Relaxed crystal structures

SrBiO2Cl (I41/amd), relaxed in r2SCAN+rVV10:
{"group": "I4_1/amd", "origin": 2, "cell": {"a": 5.631, "c": 25.182}, "sites": [["Sr", "8e", 0, 0.25, 0.4483], ["Bi", "8e", 0, 0.25, 0.9581], ["O", "16f", 0.2343, 0, 0], ["Cl", "8e", 0, 0.25, 0.1277]]}

SrSbO2Cl (Cmmm), relaxed in r2SCAN+rVV10:
{"group": "Cmmm", "cell": {"a": 5.402, "b": 12.818, "c": 5.571}, "sites": [["Sr", "4j", 0, 0.3589, 0.5], ["Sb", "4i", 0, 0.174, 0], ["O", "8m", 0.25, 0.25, 0.2275], ["Cl", "2b", 0.5, 0, 0], ["Cl", "2d", 0, 0, 0.5]]}

SrBiO2Cl (Cmmm), relaxed in r2SCAN:
{"group": "Cmmm", "cell": {"a": 5.606, "b": 12.804, "c": 5.712}, "sites": [["Sr", "4j", 0, 0.3519, 0.5], ["Bi", "4i", 0, 0.1679, 0], ["O", "8m", 0.25, 0.25, 0.2335], ["Cl", "2b", 0.5, 0, 0], ["Cl", "2d", 0, 0, 0.5]]}
